Relaxed crystal structures

Cu2MoO4 (R-3), relaxed in r2SCAN+U:
{"group": "R-3", "cell": {"a": 14.689, "c": 9.633}, "sites": [["Cu", "18f", 0.0281, 0.2197, 0.0809], ["Cu", "18f", 0.0188, 0.2115, 0.4171], ["Mo", "18f", 0.2126, 0.1947, 0.2495], ["O", "18f", 0.0929, 0.2009, 0.2488], ["O", "18f", 0.3251, 0.3249, 0.2519], ["O", "18f", 0.2128, 0.1257, 0.4042], ["O", "18f", 0.2162, 0.1246, 0.0978]]}

Cu2MoO4 (P4/nbm), relaxed in r2SCAN+U:
{"group": "P4/nbm", "origin": 2, "cell": {"a": 5.75, "c": 5.66}, "sites": [["Cu", "4e", 0, 0, 0], ["Mo", "2d", 0.75, 0.25, 0.5], ["O", "8m", 0.0802, 0.9198, 0.2997]]}

Cu2Mo2O7 (P-1), relaxed in r2SCAN+U:
{"group": "P-1", "cell": {"a": 6.105, "b": 6.434, "c": 7.85, "alpha": 112.88, "beta": 95.73, "gamma": 104.31}, "sites": [["Mo", "2i", 0.8692, 0.8457, 0.7586], ["Mo", "2i", 0.299, 0.7349, 0.9232], ["O", "2i", 0.0251, 0.8052, 1.0003], ["O", "2i", 0.1716, 0.8859, 0.7359], ["O", "2i", 0.4101, 0.1321, 0.1202], ["O", "2i", 0.7867, 0.9629, 0.5942], ["O", "2i", 0.7465, 0.539, 0.6287], ["O", "2i", 0.3997, 0.6936, 0.1227], ["O", "2i", 0.1867, 0.4444, 0.7455], ["Cu", "2i", 0.775, 0.2621, 0.6277], ["Cu", "2i", 0.3332, 0.1737, 0.6771]]}

CuMoO3 (P-1), relaxed in r2SCAN+U:
{"group": "P-1", "cell": {"a": 4.951, "b": 5.342, "c": 5.357, "alpha": 65.01, "beta": 65.65, "gamma": 89.66}, "sites": [["Cu", "2i", 0.1536, 0.4458, 0.203], ["Mo", "2i", 0.3468, 0.0509, 0.7877], ["O", "2i", 0.0409, 0.2531, 0.0007], ["O", "2i", 0.3065, 0.7645, 0.2339], ["O", "2i", 0.3788, 0.201, 0.3819]]}

Cu2MoO4 (C2/c), relaxed in r2SCAN+U:
{"group": "C2/c", "cell": {"a": 12.21, "b": 5.965, "c": 4.96, "beta": 105.07}, "sites": [["Mo", "4e", 0, 0.1802, 0.25], ["Cu", "8f", 0.2577, 0.3864, 0.2603], ["O", "8f", 0.0876, 0.9051, 0.1171], ["O", "8f", 0.1061, 0.3603, 0.1912]]}
